Relaxed structures from a DFT study of the reaction NH3(g) → NH2* + H* (dissociative adsorption; NH2 goes to the Si atom and H to the C atom) at an atom of a step's edge and the lower terrace's nearest (bare Si and bare C) on otherwise H-covered 4H-SiC(000-1) with bilayer steps

They can include metastable forms and reference structures, such as a clean host or a free molecule. Learned potentials proposed many of the starting structures, and made any amorphous part.

A slab (C80H73NSi80), relaxed in r2SCAN+rVV10 with the first 96 atoms held:
234
Lattice="12.2996 0 0 0 21.3035 0 0 0 22.5" pbc="T T F"
H 0 0 6
H 3.075 0 6
H 6.15 0 6
H 9.225 0 6
H 1.537 2.663 6
H 4.612 2.663 6
H 7.687 2.663 6
H 10.762 2.663 6
H 0 5.326 6
H 3.075 5.326 6
H 6.15 5.326 6
H 9.225 5.326 6
H 1.537 7.989 6
H 4.612 7.989 6
H 7.687 7.989 6
H 10.762 7.989 6
H 0 10.652 6
H 3.075 10.652 6
H 6.15 10.652 6
H 9.225 10.652 6
H 1.537 13.315 6
H 4.612 13.315 6
H 7.687 13.315 6
H 10.762 13.315 6
H 0 15.978 6
H 3.075 15.978 6
H 6.15 15.978 6
H 9.225 15.978 6
H 1.537 18.641 6
H 4.612 18.641 6
H 7.687 18.641 6
H 10.762 18.641 6
Si 0 0 7.49
Si 3.075 0 7.49
Si 6.15 0 7.49
Si 9.225 0 7.49
Si 1.537 2.663 7.49
Si 4.612 2.663 7.49
Si 7.687 2.663 7.49
Si 10.762 2.663 7.49
Si 0 5.326 7.49
Si 3.075 5.326 7.49
Si 6.15 5.326 7.49
Si 9.225 5.326 7.49
Si 1.537 7.989 7.49
Si 4.612 7.989 7.49
Si 7.687 7.989 7.49
Si 10.762 7.989 7.49
Si 0 10.652 7.49
Si 3.075 10.652 7.49
Si 6.15 10.652 7.49
Si 9.225 10.652 7.49
Si 1.537 13.315 7.49
Si 4.612 13.315 7.49
Si 7.687 13.315 7.49
Si 10.762 13.315 7.49
Si 0 15.978 7.49
Si 3.075 15.978 7.49
Si 6.15 15.978 7.49
Si 9.225 15.978 7.49
Si 1.537 18.641 7.49
Si 4.612 18.641 7.49
Si 7.687 18.641 7.49
Si 10.762 18.641 7.49
C 0 1.775 8.117
C 3.075 1.775 8.117
C 6.15 1.775 8.117
C 9.225 1.775 8.117
C 1.537 4.438 8.117
C 4.612 4.438 8.117
C 7.687 4.438 8.117
C 10.762 4.438 8.117
C 0 7.101 8.117
C 3.075 7.101 8.117
C 6.15 7.101 8.117
C 9.225 7.101 8.117
C 1.537 9.764 8.117
C 4.612 9.764 8.117
C 7.687 9.764 8.117
C 10.762 9.764 8.117
C 0 12.427 8.117
C 3.075 12.427 8.117
C 6.15 12.427 8.117
C 9.225 12.427 8.117
C 1.537 15.09 8.117
C 4.612 15.09 8.117
C 7.687 15.09 8.117
C 10.762 15.09 8.117
C 0 17.753 8.117
C 3.075 17.753 8.117
C 6.15 17.753 8.117
C 9.225 17.753 8.117
C 1.537 20.416 8.117
C 4.612 20.416 8.117
C 7.687 20.416 8.117
C 10.762 20.416 8.117
Si 0 1.779 10.002
Si 3.074 1.778 10.002
Si 6.15 1.778 10.002
Si 9.225 1.778 10.002
Si 1.537 4.441 9.998
Si 4.611 4.439 9.995
Si 7.688 4.44 9.995
Si 10.762 4.441 9.998
Si 0 7.104 10
Si 3.073 7.104 9.997
Si 6.15 7.106 10.008
Si 9.226 7.104 9.998
Si 1.537 9.762 9.999
Si 4.618 9.757 10.007
Si 7.681 9.757 10.007
Si 10.762 9.762 9.999
Si 0 12.423 9.998
Si 3.076 12.422 9.998
Si 6.15 12.423 9.997
Si 9.224 12.422 9.998
Si 1.538 15.089 10.008
Si 4.612 15.089 10.008
Si 7.687 15.089 10.008
Si 10.762 15.089 10.008
Si 0 17.746 10.014
Si 3.075 17.747 10.014
Si 6.15 17.747 10.014
Si 9.225 17.747 10.014
Si 1.537 20.422 9.986
Si 4.612 20.422 9.986
Si 7.687 20.422 9.986
Si 10.762 20.422 9.986
C 1.537 0.888 10.59
C 4.612 0.889 10.59
C 7.687 0.889 10.59
C 10.762 0.888 10.59
C 0 3.554 10.591
C 3.074 3.554 10.591
C 6.15 3.555 10.59
C 9.225 3.554 10.591
C 1.537 6.216 10.582
C 4.608 6.213 10.573
C 7.691 6.212 10.573
C 10.763 6.216 10.583
C 0 8.875 10.631
C 3.074 8.874 10.63
C 9.226 8.874 10.631
C 1.538 11.534 10.63
C 4.613 11.534 10.627
C 7.687 11.534 10.627
C 10.762 11.534 10.63
C 0 14.195 10.628
C 3.075 14.195 10.628
C 6.15 14.196 10.628
C 9.225 14.195 10.628
C 0 19.537 10.567
C 3.075 19.537 10.567
C 6.15 19.537 10.567
C 9.225 19.537 10.567
C 6.15 8.867 10.666
C 1.537 16.867 10.663
C 4.612 16.867 10.663
C 7.687 16.867 10.663
C 10.762 16.867 10.663
H 1.537 0.883 11.692
H 4.612 0.882 11.692
H 7.687 0.882 11.692
H 10.762 0.883 11.692
H 0 3.558 11.693
H 3.075 3.557 11.692
H 6.15 3.557 11.692
H 9.224 3.557 11.692
H 1.536 6.201 11.682
H 4.603 6.192 11.67
H 7.692 6.193 11.67
H 10.763 6.201 11.682
H 0 19.584 11.661
H 3.075 19.584 11.661
H 6.15 19.584 11.661
H 9.225 19.584 11.661
Si 0 8.871 12.512
Si 3.074 8.879 12.508
Si 9.226 8.879 12.509
Si 1.537 11.52 12.52
Si 4.611 11.521 12.515
Si 7.689 11.522 12.515
Si 10.763 11.52 12.52
Si 0 14.176 12.517
Si 3.075 14.176 12.516
Si 6.15 14.175 12.516
Si 9.225 14.176 12.516
Si 6.151 8.868 12.575
Si 1.537 16.845 12.564
Si 4.612 16.844 12.564
Si 7.687 16.845 12.564
Si 10.762 16.845 12.564
H 0 7.469 13.039
H 3.072 7.474 13.036
H 9.229 7.475 13.038
C 1.536 9.738 13.121
C 4.604 9.748 13.119
C 7.696 9.749 13.12
C 10.764 9.739 13.121
C 0 12.4 13.117
C 3.074 12.402 13.115
C 6.15 12.4 13.114
C 9.226 12.402 13.115
C 1.537 15.053 13.114
C 4.612 15.052 13.114
C 7.687 15.052 13.114
C 10.763 15.053 13.114
C 0 17.603 13.313
C 3.075 17.603 13.313
C 6.15 17.602 13.313
C 9.225 17.603 13.313
H 0 18.694 13.302
H 3.075 18.693 13.302
H 6.15 18.693 13.302
H 9.224 18.693 13.302
N 6.158 7.376 13.44
H 5.335 6.809 13.555
H 7.003 6.848 13.585
H 1.538 9.74 14.22
H 10.762 9.741 14.22
H 4.594 9.756 14.219
H 7.706 9.759 14.22
H 0 12.408 14.217
H 3.078 12.407 14.215
H 6.15 12.405 14.215
H 9.223 12.408 14.215
H 1.538 15.04 14.215
H 4.612 15.04 14.215
H 7.688 15.04 14.215
H 10.762 15.041 14.215
H 0 17.302 14.369
H 3.075 17.301 14.369
H 6.15 17.301 14.369
H 9.225 17.301 14.369

A slab (C80H73NSi80), relaxed in r2SCAN+rVV10 with the first 96 atoms held:
234
Lattice="12.2996 0 0 0 21.3035 0 0 0 22.5" pbc="T T F"
H 0 0 6
H 3.075 0 6
H 6.15 0 6
H 9.225 0 6
H 1.537 2.663 6
H 4.612 2.663 6
H 7.687 2.663 6
H 10.762 2.663 6
H 0 5.326 6
H 3.075 5.326 6
H 6.15 5.326 6
H 9.225 5.326 6
H 1.537 7.989 6
H 4.612 7.989 6
H 7.687 7.989 6
H 10.762 7.989 6
H 0 10.652 6
H 3.075 10.652 6
H 6.15 10.652 6
H 9.225 10.652 6
H 1.537 13.315 6
H 4.612 13.315 6
H 7.687 13.315 6
H 10.762 13.315 6
H 0 15.978 6
H 3.075 15.978 6
H 6.15 15.978 6
H 9.225 15.978 6
H 1.537 18.641 6
H 4.612 18.641 6
H 7.687 18.641 6
H 10.762 18.641 6
Si 0 0 7.49
Si 3.075 0 7.49
Si 6.15 0 7.49
Si 9.225 0 7.49
Si 1.537 2.663 7.49
Si 4.612 2.663 7.49
Si 7.687 2.663 7.49
Si 10.762 2.663 7.49
Si 0 5.326 7.49
Si 3.075 5.326 7.49
Si 6.15 5.326 7.49
Si 9.225 5.326 7.49
Si 1.537 7.989 7.49
Si 4.612 7.989 7.49
Si 7.687 7.989 7.49
Si 10.762 7.989 7.49
Si 0 10.652 7.49
Si 3.075 10.652 7.49
Si 6.15 10.652 7.49
Si 9.225 10.652 7.49
Si 1.537 13.315 7.49
Si 4.612 13.315 7.49
Si 7.687 13.315 7.49
Si 10.762 13.315 7.49
Si 0 15.978 7.49
Si 3.075 15.978 7.49
Si 6.15 15.978 7.49
Si 9.225 15.978 7.49
Si 1.537 18.641 7.49
Si 4.612 18.641 7.49
Si 7.687 18.641 7.49
Si 10.762 18.641 7.49
C 0 1.775 8.117
C 3.075 1.775 8.117
C 6.15 1.775 8.117
C 9.225 1.775 8.117
C 1.537 4.438 8.117
C 4.612 4.438 8.117
C 7.687 4.438 8.117
C 10.762 4.438 8.117
C 0 7.101 8.117
C 3.075 7.101 8.117
C 6.15 7.101 8.117
C 9.225 7.101 8.117
C 1.537 9.764 8.117
C 4.612 9.764 8.117
C 7.687 9.764 8.117
C 10.762 9.764 8.117
C 0 12.427 8.117
C 3.075 12.427 8.117
C 6.15 12.427 8.117
C 9.225 12.427 8.117
C 1.537 15.09 8.117
C 4.612 15.09 8.117
C 7.687 15.09 8.117
C 10.762 15.09 8.117
C 0 17.753 8.117
C 3.075 17.753 8.117
C 6.15 17.753 8.117
C 9.225 17.753 8.117
C 1.537 20.416 8.117
C 4.612 20.416 8.117
C 7.687 20.416 8.117
C 10.762 20.416 8.117
Si 0 1.779 10.002
Si 3.074 1.778 10.002
Si 6.15 1.779 10.002
Si 9.225 1.778 10.002
Si 1.537 4.441 9.998
Si 4.611 4.44 9.995
Si 7.688 4.439 9.995
Si 10.762 4.441 9.998
Si 0 7.104 10
Si 3.073 7.104 9.997
Si 6.15 7.106 10.008
Si 9.227 7.104 9.997
Si 1.537 9.762 9.999
Si 4.618 9.757 10.007
Si 7.681 9.757 10.007
Si 10.762 9.762 9.999
Si 0 12.423 9.998
Si 3.076 12.422 9.998
Si 6.15 12.423 9.997
Si 9.224 12.422 9.998
Si 1.538 15.089 10.008
Si 4.612 15.089 10.008
Si 7.687 15.089 10.008
Si 10.762 15.089 10.008
Si 0 17.746 10.014
Si 3.075 17.747 10.014
Si 6.15 17.746 10.014
Si 9.225 17.746 10.014
Si 1.537 20.422 9.986
Si 4.612 20.422 9.986
Si 7.687 20.422 9.986
Si 10.762 20.422 9.986
C 1.537 0.888 10.59
C 4.612 0.889 10.59
C 7.687 0.889 10.591
C 10.762 0.888 10.59
C 0 3.554 10.591
C 3.074 3.554 10.591
C 6.15 3.555 10.59
C 9.225 3.554 10.591
C 1.537 6.216 10.582
C 4.608 6.213 10.574
C 7.691 6.212 10.573
C 10.763 6.216 10.583
C 0 8.875 10.632
C 3.074 8.874 10.63
C 9.226 8.874 10.631
C 1.537 11.534 10.63
C 4.613 11.534 10.627
C 7.687 11.534 10.627
C 10.762 11.534 10.63
C 0 14.195 10.628
C 3.075 14.195 10.628
C 6.15 14.196 10.628
C 9.225 14.195 10.628
C 0 19.537 10.567
C 3.075 19.537 10.567
C 6.15 19.537 10.567
C 9.225 19.537 10.567
C 6.15 8.867 10.666
C 1.537 16.867 10.663
C 4.612 16.867 10.663
C 7.687 16.867 10.663
C 10.762 16.867 10.663
H 1.537 0.883 11.692
H 4.612 0.882 11.692
H 7.687 0.882 11.692
H 10.762 0.882 11.692
H 0 3.558 11.693
H 3.075 3.556 11.692
H 6.15 3.557 11.692
H 9.225 3.557 11.692
H 1.536 6.202 11.682
H 4.604 6.193 11.67
H 7.695 6.192 11.67
H 10.763 6.202 11.682
H 0 19.584 11.661
H 3.075 19.584 11.661
H 6.15 19.584 11.661
H 9.225 19.584 11.661
Si 0 8.871 12.512
Si 3.073 8.879 12.508
Si 9.226 8.879 12.509
Si 1.537 11.52 12.52
Si 4.611 11.521 12.515
Si 7.689 11.522 12.515
Si 10.762 11.52 12.52
Si 0 14.176 12.516
Si 3.074 14.176 12.516
Si 6.15 14.175 12.516
Si 9.225 14.176 12.516
Si 6.15 8.868 12.574
Si 1.537 16.845 12.564
Si 4.612 16.844 12.564
Si 7.687 16.844 12.564
Si 10.762 16.845 12.564
H 0 7.469 13.039
H 3.071 7.474 13.036
H 9.229 7.475 13.038
C 1.536 9.739 13.121
C 4.604 9.747 13.12
C 7.695 9.749 13.12
C 10.764 9.739 13.121
C 0 12.401 13.117
C 3.074 12.402 13.115
C 6.15 12.4 13.114
C 9.226 12.402 13.115
C 1.537 15.053 13.114
C 4.612 15.052 13.114
C 7.687 15.052 13.114
C 10.763 15.053 13.114
C 0 17.603 13.313
C 3.075 17.603 13.313
C 6.15 17.602 13.313
C 9.225 17.603 13.313
H 0 18.694 13.302
H 3.075 18.693 13.302
H 6.15 18.693 13.302
H 9.224 18.693 13.302
N 6.153 7.377 13.441
H 5.322 6.821 13.561
H 6.99 6.83 13.558
H 1.538 9.741 14.22
H 10.761 9.741 14.22
H 4.595 9.755 14.219
H 7.705 9.757 14.219
H 0 12.408 14.217
H 3.077 12.407 14.215
H 6.15 12.405 14.215
H 9.222 12.407 14.215
H 1.538 15.041 14.215
H 4.612 15.04 14.215
H 7.688 15.04 14.215
H 10.762 15.041 14.215
H 0 17.302 14.369
H 3.075 17.301 14.369
H 6.15 17.3 14.369
H 9.225 17.301 14.369
